Relaxed structures from a DFT study of the reaction N-H* + GaMe3 → N-GaMe2* + CH4 (first ligand exchange) on AlN(10-10), with one NH2 on each top Al and one H on each top N

They can include metastable forms, forms that only their symmetry keeps from distorting, and reference structures, such as a clean host or a free molecule. Many lattices were held, and may come from another functional. Learned potentials proposed many of the starting structures, and made any amorphous part.

A free molecule (3 C, 1 Ga and 9 H atoms), relaxed in r2SCAN+rVV10:
13
pbc="F F F"
Ga -0.024 0.009 0.008
C -1.658 0.09 -1.075
H -2.515 -0.31 -0.527
H -1.532 -0.54 -1.963
H -1.895 1.1 -1.414
C 1.238 1.514 0.026
H 1.883 1.454 -0.858
H 1.887 1.5 0.904
H 0.724 2.477 -0.021
C 0.395 -1.592 1.064
H 0.479 -1.326 2.123
H -0.351 -2.382 0.966
H 1.369 -1.994 0.768

A slab (48 Al, 3 C, 1 Ga, 45 H and 60 N atoms), relaxed in r2SCAN+rVV10 with the first 72 atoms held:
157
Lattice="10.556 0 0 -4.6852 8.7729 0 0 0 30" pbc="T T F"
H 1.182 0.505 6
H 3.92 1.971 6
H 6.657 3.428 6
H -1.161 4.895 6
H 1.577 6.352 6
H 4.315 7.818 6
H 2.739 0.37 6.476
H 5.476 1.83 6.475
H 8.215 3.294 6.476
H 0.396 4.754 6.476
H 3.135 6.218 6.476
H 5.872 7.679 6.476
N 1.778 0.233 6.77
N 4.515 1.695 6.77
N 7.253 3.156 6.77
N -0.566 4.62 6.77
N 2.173 6.081 6.771
N 4.91 7.544 6.77
H 8.093 1.277 7.665
H 0.274 2.738 7.665
H 3.012 4.201 7.665
H 5.75 5.662 7.665
H -2.068 7.125 7.665
H 0.67 8.586 7.665
Al 1.391 0.721 8.49
Al 4.128 2.183 8.49
Al 6.866 3.645 8.49
Al -0.952 5.107 8.49
Al 1.786 6.569 8.49
Al 4.524 8.031 8.49
N 8.298 0.921 8.608
N 0.48 2.384 8.607
N 3.218 3.846 8.607
N 5.956 5.308 8.607
N -1.863 6.77 8.607
N 0.875 8.232 8.607
N 3.023 0.95 9.423
N 5.761 2.412 9.423
N -2.057 3.875 9.423
N 0.681 5.337 9.423
N 3.418 6.799 9.423
N -4.4 8.261 9.423
Al 6.633 0.752 9.457
Al 9.371 2.214 9.457
Al 1.553 3.676 9.457
Al 4.29 5.138 9.457
Al 7.028 6.6 9.457
Al -0.79 8.062 9.457
Al 0.003 0.001 11.213
N 6.924 0.212 11.232
Al 2.741 1.463 11.213
N -0.894 1.674 11.232
Al 5.479 2.925 11.213
N 1.844 3.136 11.232
Al -2.339 4.387 11.213
N 4.581 4.598 11.232
Al 0.398 5.849 11.213
N -3.237 6.06 11.232
Al 3.136 7.311 11.213
N -0.499 7.522 11.232
Al 5.278 0.001 12.131
N 1.648 0.214 12.116
Al 8.016 1.463 12.131
N 4.386 1.676 12.116
Al 0.198 2.925 12.131
N 7.124 3.138 12.116
Al 2.936 4.387 12.131
N -0.694 4.6 12.116
Al 5.673 5.849 12.131
N 2.043 6.062 12.116
Al -2.145 7.311 12.131
N 4.781 7.524 12.116
Al 1.37 0.733 13.905
N 8.294 0.943 13.919
Al 4.107 2.195 13.907
N 0.475 2.406 13.916
Al 6.845 3.657 13.904
N 3.214 3.868 13.92
Al -0.973 5.118 13.905
N 5.951 5.33 13.916
Al 1.765 6.581 13.903
N -1.867 6.792 13.919
Al 4.504 8.044 13.904
N 0.871 8.255 13.917
Al 6.647 0.733 14.816
N 3.015 0.943 14.807
Al -1.169 2.194 14.82
N 5.755 2.407 14.807
Al 1.567 3.653 14.821
N 8.49 3.866 14.802
Al 4.309 5.118 14.821
N 0.675 5.33 14.799
Al -3.514 6.578 14.82
N 3.412 6.792 14.799
Al -0.776 8.044 14.816
N -4.404 8.255 14.801
Al -0.012 0.023 16.575
N 6.917 0.216 16.606
Al 2.731 1.485 16.585
N -0.887 1.679 16.606
Al 5.463 2.945 16.584
N 1.841 3.131 16.607
Al -2.354 4.41 16.575
N 4.591 4.6 16.607
Al 0.38 5.869 16.571
N 7.314 6.059 16.606
Al 3.127 7.337 16.57
N -0.496 7.532 16.606
N 1.657 0.189 17.43
N 4.398 1.652 17.436
N 7.136 3.115 17.431
N -0.69 4.583 17.415
N 2.056 6.038 17.401
N 4.791 7.51 17.417
Al 8.038 1.432 17.533
Al 2.953 4.359 17.532
Al -2.13 7.277 17.534
Al 0.597 8.766 17.524
Al 0.208 2.921 17.551
Al 5.674 5.84 17.552
H -0.868 4.992 18.348
H 4.548 7.886 18.349
H 1.48 0.457 18.402
H 4.177 2.066 18.361
H 7.011 3.409 18.404
H 1.923 6.292 18.382
N 8.329 0.829 19.233
N 3.244 3.819 19.229
N -1.794 6.693 19.232
N 0.351 2.567 19.323
N 5.884 5.521 19.325
N 0.853 8.277 19.329
H 0.411 7.376 19.522
H 1.848 8.161 19.532
H 9.22 1.184 19.587
H -2.59 6.158 19.584
H 1.035 2.022 19.832
H 2.458 3.54 19.799
H 3.921 4.315 19.794
H 5.992 4.655 19.835
H 2.728 1.001 19.9
H 7.648 1.022 19.959
H 5.874 2.654 19.964
H -0.145 3.139 19.995
H 5.672 6.248 19.998
H -1.569 7.361 19.961
C 2.979 0.801 20.946
C 5.88 2.306 21.002
Ga 4.954 0.538 21.116
H -2.331 8.752 21.309
H 6.907 2.332 21.377
H 2.714 1.699 21.515
H 5.296 3.028 21.584
H 0.445 6.992 22.249
H 1.996 7.835 22.373
C 0.91 7.969 22.421
H 0.665 8.265 23.446

A slab (48 Al, 3 C, 1 Ga, 45 H and 60 N atoms), relaxed in r2SCAN+rVV10 with the first 72 atoms held:
157
Lattice="10.556 0 0 -4.6852 8.7729 0 0 0 30" pbc="T T F"
H 1.182 0.505 6
H 3.92 1.971 6
H 6.657 3.428 6
H -1.161 4.895 6
H 1.577 6.352 6
H 4.315 7.818 6
H 2.739 0.37 6.476
H 5.476 1.83 6.475
H 8.215 3.294 6.476
H 0.396 4.754 6.476
H 3.135 6.218 6.476
H 5.872 7.679 6.476
N 1.778 0.233 6.77
N 4.515 1.695 6.77
N 7.253 3.156 6.77
N -0.566 4.62 6.77
N 2.173 6.081 6.771
N 4.91 7.544 6.77
H 8.093 1.277 7.665
H 0.274 2.738 7.665
H 3.012 4.201 7.665
H 5.75 5.662 7.665
H -2.068 7.125 7.665
H 0.67 8.586 7.665
Al 1.391 0.721 8.49
Al 4.128 2.183 8.49
Al 6.866 3.645 8.49
Al -0.952 5.107 8.49
Al 1.786 6.569 8.49
Al 4.524 8.031 8.49
N 8.298 0.921 8.608
N 0.48 2.384 8.607
N 3.218 3.846 8.607
N 5.956 5.308 8.607
N -1.863 6.77 8.607
N 0.875 8.232 8.607
N 3.023 0.95 9.423
N 5.761 2.412 9.423
N -2.057 3.875 9.423
N 0.681 5.337 9.423
N 3.418 6.799 9.423
N -4.4 8.261 9.423
Al 6.633 0.752 9.457
Al 9.371 2.214 9.457
Al 1.553 3.676 9.457
Al 4.29 5.138 9.457
Al 7.028 6.6 9.457
Al -0.79 8.062 9.457
Al 0.003 0.001 11.213
N 6.924 0.212 11.232
Al 2.741 1.463 11.213
N -0.894 1.674 11.232
Al 5.479 2.925 11.213
N 1.844 3.136 11.232
Al -2.339 4.387 11.213
N 4.581 4.598 11.232
Al 0.398 5.849 11.213
N -3.237 6.06 11.232
Al 3.136 7.311 11.213
N -0.499 7.522 11.232
Al 5.278 0.001 12.131
N 1.648 0.214 12.116
Al 8.016 1.463 12.131
N 4.386 1.676 12.116
Al 0.198 2.925 12.131
N 7.124 3.138 12.116
Al 2.936 4.387 12.131
N -0.694 4.6 12.116
Al 5.673 5.849 12.131
N 2.043 6.062 12.116
Al -2.145 7.311 12.131
N 4.781 7.524 12.116
Al 1.372 0.734 13.904
N 8.291 0.943 13.92
Al 4.109 2.195 13.905
N 0.475 2.405 13.918
Al 6.846 3.657 13.905
N 3.212 3.867 13.918
Al -0.971 5.121 13.904
N 5.95 5.329 13.917
Al 1.766 6.581 13.905
N -1.868 6.793 13.917
Al 4.503 8.044 13.904
N 0.87 8.253 13.918
Al 6.645 0.729 14.823
N 3.019 0.946 14.803
Al -1.172 2.194 14.818
N 5.756 2.405 14.804
Al 1.567 3.654 14.821
N -2.062 3.869 14.801
Al 4.303 5.116 14.819
N 0.675 5.33 14.801
Al -3.515 6.58 14.815
N 3.414 6.793 14.8
Al -0.776 8.043 14.822
N -4.405 8.256 14.8
Al -0.009 0.027 16.572
N 6.916 0.21 16.613
Al 2.737 1.485 16.579
N 9.654 1.676 16.608
Al 5.467 2.945 16.579
N 1.839 3.134 16.61
Al -2.35 4.413 16.573
N 4.573 4.594 16.608
Al 0.389 5.879 16.575
N 7.311 6.06 16.601
Al 3.126 7.335 16.574
N -0.508 7.526 16.609
N 1.66 0.201 17.422
N 4.406 1.653 17.437
N 7.14 3.125 17.422
N -0.679 4.587 17.424
N 2.061 6.044 17.418
N 4.798 7.508 17.418
Al 8.013 1.447 17.534
Al 0.198 2.904 17.537
Al 2.934 4.369 17.539
Al 5.672 5.829 17.532
Al -2.153 7.293 17.529
Al 0.604 8.743 17.57
H 1.48 0.568 18.366
H 4.217 2.037 18.374
H 6.956 3.498 18.364
H -0.854 4.947 18.372
H 1.857 6.43 18.355
H 4.614 7.876 18.361
N 8.182 0.84 19.246
N 5.867 5.233 19.247
N 0.388 2.313 19.26
N 3.133 3.777 19.263
N -1.978 6.72 19.26
H -0.002 7.399 19.324
N 0.77 8.081 19.271
H 7.559 0.089 19.524
H 5.214 4.514 19.546
H -2.591 5.957 19.535
H -0.251 1.581 19.555
H 2.472 3.065 19.562
H 0.49 2.957 20.035
H 3.227 4.44 20.024
H 5.997 5.868 20.024
H -1.96 7.383 20.027
H 8.342 1.427 20.054
H 2.993 0.988 20.876
Ga 5.393 0.033 20.987
H 6.48 3.009 21.305
C 3.627 0.581 21.669
H 3.081 8.107 21.725
H 4.904 3.64 21.826
C 5.946 3.509 22.115
H -1.573 8.485 22.097
C 2.282 8.711 22.16
H 6.405 4.482 22.288
H 7.37 0.928 22.386
H 3.712 1.326 22.464
H 6.001 2.909 23.023
H 1.984 8.261 23.112

A slab (48 Al, 3 C, 1 Ga, 45 H and 60 N atoms), relaxed in r2SCAN+rVV10 with the first 72 atoms held:
157
Lattice="10.556 0 0 -4.6852 8.7729 0 0 0 30" pbc="T T F"
H 1.182 0.505 6
H 3.919 1.971 6
H 6.657 3.428 6
H -1.161 4.895 6
H 1.577 6.352 6
H 4.315 7.818 6
H 2.739 0.37 6.476
H 5.476 1.83 6.475
H 8.215 3.294 6.476
H 0.396 4.754 6.476
H 3.135 6.218 6.476
H 5.872 7.679 6.476
N 1.778 0.233 6.77
N 4.515 1.695 6.77
N 7.253 3.156 6.771
N -0.566 4.62 6.77
N 2.173 6.081 6.771
N 4.91 7.544 6.77
H 8.093 1.277 7.665
H 0.274 2.738 7.665
H 3.012 4.201 7.665
H 5.75 5.662 7.665
H -2.068 7.125 7.665
H 0.67 8.586 7.665
Al 1.391 0.721 8.49
Al 4.128 2.183 8.49
Al 6.866 3.645 8.49
Al -0.952 5.107 8.49
Al 1.786 6.569 8.49
Al 4.524 8.031 8.49
N 8.298 0.921 8.607
N 0.48 2.384 8.607
N 3.218 3.846 8.607
N 5.956 5.308 8.607
N -1.863 6.77 8.607
N 0.875 8.232 8.607
N 3.023 0.95 9.423
N 5.761 2.412 9.423
N -2.057 3.875 9.423
N 0.681 5.337 9.423
N 3.418 6.799 9.423
N -4.4 8.261 9.423
Al 6.633 0.752 9.457
Al 9.371 2.214 9.457
Al 1.553 3.676 9.457
Al 4.29 5.138 9.457
Al 7.028 6.6 9.457
Al -0.79 8.062 9.457
Al 0.003 0.001 11.213
N 6.924 0.212 11.232
Al 2.741 1.463 11.213
N -0.894 1.674 11.232
Al 5.479 2.925 11.213
N 1.843 3.136 11.232
Al -2.339 4.387 11.213
N 4.581 4.598 11.232
Al 0.398 5.849 11.213
N -3.237 6.06 11.232
Al 3.136 7.311 11.213
N -0.499 7.522 11.232
Al 5.278 0.001 12.131
N 1.648 0.213 12.116
Al 8.016 1.463 12.131
N 4.386 1.676 12.116
Al 0.198 2.925 12.131
N 7.124 3.138 12.116
Al 2.936 4.387 12.131
N -0.694 4.6 12.116
Al 5.673 5.849 12.131
N 2.043 6.062 12.116
Al -2.145 7.311 12.131
N 4.781 7.524 12.116
Al 1.371 0.733 13.904
N 8.294 0.942 13.917
Al 4.107 2.195 13.906
N 0.477 2.406 13.917
Al 6.845 3.656 13.905
N 3.215 3.868 13.919
Al -0.972 5.117 13.904
N 5.951 5.329 13.919
Al 1.765 6.58 13.902
N -1.865 6.791 13.916
Al 4.504 8.041 13.905
N 0.871 8.254 13.916
Al 6.648 0.733 14.814
N 3.017 0.944 14.806
Al -1.17 2.192 14.817
N 5.752 2.405 14.808
Al 1.57 3.654 14.821
N -2.064 3.865 14.799
Al 4.308 5.114 14.824
N 0.676 5.33 14.799
Al -3.51 6.579 14.818
N 3.41 6.788 14.8
Al -0.776 8.044 14.813
N -4.404 8.253 14.798
Al -0.003 0.022 16.574
N 6.919 0.218 16.602
Al 2.721 1.479 16.583
N -0.89 1.674 16.601
Al 5.475 2.946 16.586
N 1.85 3.135 16.608
Al 8.198 4.401 16.575
N 4.59 4.593 16.615
Al 0.38 5.87 16.569
N -3.232 6.059 16.603
Al 3.122 7.336 16.569
N -0.495 7.531 16.6
N 1.666 0.179 17.432
N 4.392 1.657 17.438
N 7.14 3.106 17.433
N -0.687 4.577 17.403
N 2.052 6.032 17.417
N 4.787 7.508 17.398
Al 8.04 1.437 17.543
Al 0.207 2.907 17.534
Al 2.96 4.36 17.545
Al 5.687 5.843 17.538
Al -2.129 7.277 17.543
Al 0.602 8.762 17.509
H 1.426 0.549 18.366
H 4.21 1.93 18.409
H 6.961 3.508 18.367
H -0.819 4.937 18.356
H 1.909 6.336 18.382
H 4.572 7.823 18.353
N 8.318 0.837 19.245
N 0.501 2.385 19.246
N -1.741 6.723 19.243
N 3.181 4.012 19.312
N 5.994 5.365 19.263
N 0.86 8.311 19.312
H 0.389 7.426 19.523
H 1.857 8.204 19.515
H 9.271 0.865 19.593
H 1.394 2.651 19.648
H -2.234 5.917 19.613
H 3.893 3.475 19.788
H 5.173 5.037 19.761
H 6.459 6.029 19.871
H 7.723 1.159 20.001
H -0.202 2.474 19.969
H 2.564 4.389 20.019
H -1.702 7.404 19.994
H 2.576 0.858 20.147
H 6.016 2.796 20.086
Ga 5.021 0.545 21.127
C 3.033 0.707 21.129
C 5.905 2.335 21.072
H 6.902 2.331 21.529
H -2.157 8.628 21.599
H 2.767 1.588 21.725
H 5.305 3.032 21.67
H 0.678 6.993 22.226
H 2.212 7.877 22.191
C 1.133 7.982 22.355
H 0.993 8.265 23.403

A slab (48 Al, 3 C, 1 Ga, 45 H and 60 N atoms), relaxed in r2SCAN+rVV10 with the first 72 atoms held:
157
Lattice="10.556 0 0 -4.6852 8.7729 0 0 0 30" pbc="T T F"
H 1.182 0.505 6
H 3.919 1.971 6
H 6.657 3.428 6
H -1.161 4.895 6
H 1.577 6.352 6
H 4.315 7.818 6
H 2.739 0.37 6.476
H 5.476 1.83 6.475
H 8.215 3.294 6.476
H 0.396 4.754 6.476
H 3.135 6.218 6.476
H 5.872 7.679 6.476
N 1.778 0.233 6.77
N 4.515 1.695 6.77
N 7.253 3.156 6.771
N -0.566 4.62 6.77
N 2.173 6.081 6.771
N 4.91 7.544 6.77
H 8.093 1.277 7.665
H 0.274 2.738 7.665
H 3.012 4.201 7.665
H 5.75 5.662 7.665
H -2.068 7.125 7.665
H 0.67 8.586 7.665
Al 1.391 0.721 8.49
Al 4.128 2.183 8.49
Al 6.866 3.645 8.49
Al -0.952 5.107 8.49
Al 1.786 6.569 8.49
Al 4.524 8.031 8.49
N 8.298 0.921 8.607
N 0.48 2.384 8.607
N 3.218 3.846 8.607
N 5.956 5.308 8.607
N -1.863 6.77 8.607
N 0.875 8.232 8.607
N 3.023 0.95 9.423
N 5.761 2.412 9.423
N -2.057 3.875 9.423
N 0.681 5.337 9.423
N 3.418 6.799 9.423
N -4.4 8.261 9.423
Al 6.633 0.752 9.457
Al 9.371 2.214 9.457
Al 1.553 3.676 9.457
Al 4.29 5.138 9.457
Al 7.028 6.6 9.457
Al -0.79 8.062 9.457
Al 0.003 0.001 11.213
N 6.924 0.212 11.232
Al 2.741 1.463 11.213
N -0.894 1.674 11.232
Al 5.479 2.925 11.213
N 1.843 3.136 11.232
Al -2.339 4.387 11.213
N 4.581 4.598 11.232
Al 0.398 5.849 11.213
N -3.237 6.06 11.232
Al 3.136 7.311 11.213
N -0.499 7.522 11.232
Al 5.278 0.001 12.131
N 1.648 0.213 12.116
Al 8.016 1.463 12.131
N 4.386 1.676 12.116
Al 0.198 2.925 12.131
N 7.124 3.138 12.116
Al 2.936 4.387 12.131
N -0.694 4.6 12.116
Al 5.673 5.849 12.131
N 2.043 6.062 12.116
Al -2.145 7.311 12.131
N 4.781 7.524 12.116
Al 1.369 0.731 13.903
N 8.29 0.943 13.919
Al 4.107 2.194 13.901
N 0.477 2.406 13.917
Al 6.846 3.657 13.903
N 3.214 3.87 13.918
Al -0.971 5.121 13.903
N 5.951 5.331 13.917
Al 1.764 6.58 13.908
N -1.864 6.795 13.918
Al 4.499 8.044 13.903
N 0.873 8.253 13.922
Al 6.649 0.729 14.826
N 3.019 0.941 14.795
Al -1.172 2.196 14.814
N 5.754 2.401 14.796
Al 1.568 3.657 14.819
N -2.062 3.871 14.796
Al 4.305 5.121 14.816
N 0.673 5.331 14.811
Al -3.512 6.584 14.815
N 3.408 6.795 14.814
Al -0.771 8.04 14.823
N 6.142 8.253 14.794
Al -0.014 0.028 16.565
N 6.928 0.214 16.629
Al 2.721 1.486 16.566
N 9.651 1.677 16.597
Al 5.458 2.95 16.564
N 1.846 3.147 16.604
Al -2.352 4.419 16.567
N 4.584 4.609 16.6
Al 0.383 5.857 16.591
N -3.223 6.075 16.599
Al 3.12 7.331 16.591
N -0.484 7.519 16.619
N 1.65 0.193 17.387
N 4.392 1.653 17.411
N 7.121 3.14 17.396
N -0.689 4.564 17.437
N 2.048 6.04 17.446
N 4.791 7.507 17.431
Al 8.018 1.485 17.532
Al 0.216 2.883 17.542
Al 2.96 4.364 17.538
Al 5.705 5.824 17.531
Al -2.134 7.321 17.537
Al 0.6 8.756 17.539
H 1.426 0.605 18.315
H 4.16 2.024 18.346
H 6.893 3.51 18.333
H -0.894 4.881 18.392
H 1.891 6.333 18.416
H 4.675 7.796 18.406
N 0.608 2.25 19.198
N 3.337 3.841 19.244
N 6.101 5.304 19.235
N 8.106 1.247 19.332
N -1.843 6.931 19.282
N 0.879 8.476 19.385
H 4.298 3.972 19.548
H 7.047 5.552 19.524
H 6.318 0.392 19.575
H 1.451 2.561 19.666
H -0.932 6.77 19.688
H 4.73 0.079 19.84
H 8.566 0.515 19.855
H -0.122 2.11 19.884
H 8.028 2.055 19.939
H 3.766 6.859 19.933
H 2.745 4.126 20.016
H 0.618 4.93 19.952
H 5.487 5.525 20.01
H -2.442 7.289 20.015
C 0.561 5.435 20.922
C 3.412 7.052 20.951
Ga 1.425 7.233 21.056
H -0.487 5.419 21.236
H 3.951 7.914 21.356
H 3.71 6.182 21.548
H 1.106 4.795 21.628
H -0.384 8.569 22.343
H 5.847 0.654 22.413
C 0.698 8.435 22.452
H 0.871 8.034 23.455

A slab (48 Al, 3 C, 1 Ga, 45 H and 60 N atoms), relaxed in r2SCAN+rVV10 with the first 72 atoms held:
157
Lattice="10.556 0 0 -4.6852 8.7729 0 0 0 30" pbc="T T F"
H 1.182 0.505 6
H 3.919 1.971 6
H 6.657 3.428 6
H -1.161 4.895 6
H 1.577 6.352 6
H 4.315 7.818 6
H 2.739 0.37 6.476
H 5.476 1.83 6.475
H 8.215 3.294 6.476
H 0.396 4.754 6.476
H 3.135 6.218 6.476
H 5.872 7.679 6.476
N 1.778 0.233 6.77
N 4.515 1.695 6.77
N 7.253 3.156 6.771
N -0.566 4.62 6.77
N 2.173 6.081 6.771
N 4.91 7.544 6.77
H 8.093 1.277 7.665
H 0.274 2.738 7.665
H 3.012 4.201 7.665
H 5.75 5.662 7.665
H -2.068 7.125 7.665
H 0.67 8.586 7.665
Al 1.391 0.721 8.49
Al 4.128 2.183 8.49
Al 6.866 3.645 8.49
Al -0.952 5.107 8.49
Al 1.786 6.569 8.49
Al 4.524 8.031 8.49
N 8.298 0.921 8.607
N 0.48 2.384 8.607
N 3.218 3.846 8.607
N 5.956 5.308 8.607
N -1.863 6.77 8.607
N 0.875 8.232 8.607
N 3.023 0.95 9.423
N 5.761 2.412 9.423
N -2.057 3.875 9.423
N 0.681 5.337 9.423
N 3.418 6.799 9.423
N -4.4 8.261 9.423
Al 6.633 0.752 9.457
Al 9.371 2.214 9.457
Al 1.553 3.676 9.457
Al 4.29 5.138 9.457
Al 7.028 6.6 9.457
Al -0.79 8.062 9.457
Al 0.003 0.001 11.213
N 6.924 0.212 11.232
Al 2.741 1.463 11.213
N -0.894 1.674 11.232
Al 5.479 2.925 11.213
N 1.843 3.136 11.232
Al -2.339 4.387 11.213
N 4.581 4.598 11.232
Al 0.398 5.849 11.213
N -3.237 6.06 11.232
Al 3.136 7.311 11.213
N -0.499 7.522 11.232
Al 5.278 0.001 12.131
N 1.648 0.213 12.116
Al 8.016 1.463 12.131
N 4.386 1.676 12.116
Al 0.198 2.925 12.131
N 7.124 3.138 12.116
Al 2.936 4.387 12.131
N -0.694 4.6 12.116
Al 5.673 5.849 12.131
N 2.043 6.062 12.116
Al -2.145 7.311 12.131
N 4.781 7.524 12.116
Al 1.369 0.732 13.902
N 8.292 0.943 13.92
Al 4.109 2.194 13.903
N 0.477 2.407 13.916
Al 6.845 3.657 13.903
N 3.215 3.869 13.917
Al -0.973 5.121 13.905
N 5.952 5.331 13.918
Al 1.763 6.581 13.906
N -1.864 6.794 13.92
Al 4.501 8.042 13.904
N 0.871 8.253 13.922
Al 6.648 0.73 14.823
N 3.018 0.939 14.797
Al -1.171 2.197 14.814
N 5.755 2.404 14.798
Al 1.569 3.658 14.815
N -2.064 3.871 14.799
Al 4.306 5.12 14.818
N 0.672 5.332 14.812
Al -3.512 6.582 14.82
N 3.406 6.792 14.806
Al -0.772 8.039 14.825
N -4.408 8.253 14.794
Al 10.535 0.024 16.566
N 6.922 0.21 16.619
Al 2.725 1.489 16.565
N -0.895 1.684 16.596
Al 5.466 2.952 16.57
N 1.85 3.147 16.598
Al 8.195 4.407 16.574
N 4.588 4.607 16.601
Al 0.385 5.864 16.59
N -3.223 6.069 16.608
Al 3.127 7.329 16.585
N -0.489 7.521 16.628
N 1.644 0.206 17.4
N 4.394 1.657 17.409
N 7.131 3.113 17.41
N -0.694 4.572 17.432
N 2.049 6.04 17.446
N 4.796 7.493 17.41
Al 8.035 1.45 17.537
Al 0.222 2.894 17.527
Al 2.962 4.363 17.537
Al 5.697 5.831 17.545
Al -2.143 7.322 17.538
Al 0.608 8.765 17.532
H 1.429 0.566 18.343
H 4.157 2.021 18.345
H 4.597 7.898 18.339
H 6.921 3.464 18.358
H -0.864 4.851 18.402
H 1.911 6.344 18.416
N 8.383 0.945 19.227
N 0.579 2.372 19.236
N 3.334 3.823 19.24
N 6.075 5.28 19.245
N -1.884 7.109 19.322
N 0.761 8.457 19.394
H 4.293 3.968 19.545
H 1.532 2.534 19.553
H 7.006 5.545 19.554
H -0.236 8.314 19.627
H 9.285 1.102 19.657
H 5.675 0.589 19.814
H -1.253 6.494 19.819
H 7.8 0.426 19.864
H 3.731 6.733 19.943
H -0.029 2.642 20.001
H 2.739 4.113 20.009
H 0.502 5.033 19.979
H 5.448 5.526 20.004
H -2.583 7.43 19.981
C 0.499 5.503 20.97
C 3.401 6.983 20.955
Ga 1.432 7.27 21.087
H -0.53 5.508 21.346
H 4.005 7.821 21.311
H 1.053 4.816 21.622
H 3.633 6.118 21.589
H 5.974 0.721 22.411
H -0.301 8.718 22.355
C 0.773 8.528 22.464
H 0.933 8.134 23.472

A slab (48 Al, 3 C, 1 Ga, 45 H and 60 N atoms), relaxed in r2SCAN+rVV10 with the first 72 atoms held:
157
Lattice="10.556 0 0 -4.6852 8.7729 0 0 0 30" pbc="T T F"
H 1.182 0.505 6
H 3.92 1.971 6
H 6.657 3.428 6
H -1.161 4.895 6
H 1.577 6.352 6
H 4.315 7.818 6
H 2.739 0.37 6.476
H 5.476 1.83 6.475
H 8.215 3.294 6.476
H 0.396 4.754 6.476
H 3.135 6.218 6.476
H 5.872 7.679 6.476
N 1.778 0.233 6.77
N 4.515 1.695 6.77
N 7.253 3.156 6.77
N -0.566 4.62 6.77
N 2.173 6.081 6.771
N 4.91 7.544 6.77
H 8.093 1.277 7.665
H 0.274 2.738 7.665
H 3.012 4.201 7.665
H 5.75 5.662 7.665
H -2.068 7.125 7.665
H 0.67 8.586 7.665
Al 1.391 0.721 8.49
Al 4.128 2.183 8.49
Al 6.866 3.645 8.49
Al -0.952 5.107 8.49
Al 1.786 6.569 8.49
Al 4.524 8.031 8.49
N 8.298 0.921 8.608
N 0.48 2.384 8.607
N 3.218 3.846 8.607
N 5.956 5.308 8.607
N -1.863 6.77 8.607
N 0.875 8.232 8.607
N 3.023 0.95 9.423
N 5.761 2.412 9.423
N -2.057 3.875 9.423
N 0.681 5.337 9.423
N 3.418 6.799 9.423
N -4.4 8.261 9.423
Al 6.633 0.752 9.457
Al 9.371 2.214 9.457
Al 1.553 3.676 9.457
Al 4.29 5.138 9.457
Al 7.028 6.6 9.457
Al -0.79 8.062 9.457
Al 0.003 0.001 11.213
N 6.924 0.212 11.232
Al 2.741 1.463 11.213
N -0.894 1.674 11.232
Al 5.479 2.925 11.213
N 1.844 3.136 11.232
Al -2.339 4.387 11.213
N 4.581 4.598 11.232
Al 0.398 5.849 11.213
N -3.237 6.06 11.232
Al 3.136 7.311 11.213
N -0.499 7.522 11.232
Al 5.278 0.001 12.131
N 1.648 0.214 12.116
Al 8.016 1.463 12.131
N 4.386 1.676 12.116
Al 0.198 2.925 12.131
N 7.124 3.138 12.116
Al 2.936 4.387 12.131
N -0.694 4.6 12.116
Al 5.673 5.849 12.131
N 2.043 6.062 12.116
Al -2.145 7.311 12.131
N 4.781 7.524 12.116
Al 1.37 0.733 13.907
N 8.294 0.944 13.917
Al 4.107 2.195 13.905
N 0.476 2.406 13.92
Al 6.845 3.656 13.904
N 3.214 3.868 13.917
Al -0.972 5.119 13.903
N 5.952 5.33 13.919
Al 1.767 6.581 13.904
N -1.867 6.793 13.917
Al 4.503 8.044 13.904
N 0.871 8.254 13.919
Al 6.65 0.732 14.82
N 3.018 0.944 14.807
Al 9.385 2.191 14.821
N 5.753 2.404 14.801
Al 1.571 3.655 14.821
N -2.063 3.868 14.799
Al 4.305 5.117 14.819
N 0.674 5.33 14.798
Al -3.513 6.582 14.816
N 3.415 6.793 14.801
Al -0.776 8.044 14.816
N -4.408 8.254 14.806
Al -0.008 0.023 16.584
N 6.931 0.216 16.606
Al 2.726 1.482 16.584
N 9.659 1.668 16.607
Al 5.465 2.948 16.574
N 1.853 3.136 16.607
Al 8.197 4.408 16.571
N 4.576 4.596 16.605
Al 0.39 5.875 16.57
N -3.234 6.07 16.607
Al 3.122 7.334 16.575
N -0.506 7.527 16.606
N 1.659 0.19 17.436
N 4.399 1.654 17.43
N 7.128 3.121 17.415
N -0.683 4.577 17.4
N 2.054 6.047 17.415
N 4.79 7.5 17.431
Al 0.214 2.897 17.53
Al 5.688 5.815 17.533
Al -2.14 7.305 17.524
Al 0.615 8.743 17.534
Al 8.026 1.458 17.551
Al 2.935 4.377 17.55
H 6.951 3.53 18.348
H 1.812 6.422 18.348
H 1.438 0.604 18.361
H 4.276 1.954 18.401
H -0.818 4.833 18.38
H 4.613 7.767 18.403
N 0.502 2.357 19.229
N 6.026 5.234 19.232
N 0.911 8.139 19.232
N 8.17 1.105 19.323
N 3.149 4.057 19.322
N -1.879 6.819 19.329
H -2.329 5.924 19.529
H -0.883 6.693 19.527
H 5.238 4.689 19.586
H 1.8 8.5 19.585
H 8.847 0.556 19.835
H -0.288 2.077 19.795
H 1.169 2.862 19.797
H 3.216 3.187 19.834
H 3.143 1.206 19.934
H 5.869 8.305 19.937
H 7.673 1.679 19.993
H 2.975 4.795 19.993
H 6.247 5.904 19.96
H 0.231 8.327 19.959
C 3.156 0.873 20.977
C 6.14 8.104 20.979
Ga -2.435 7.869 21.118
H 4.184 0.914 21.348
H 5.535 7.27 21.348
H -0.004 0.22 21.557
H 2.566 1.595 21.552
H -2.216 5.581 22.312
H -0.653 6.412 22.307
C -1.733 6.558 22.422
H -1.906 6.891 23.45
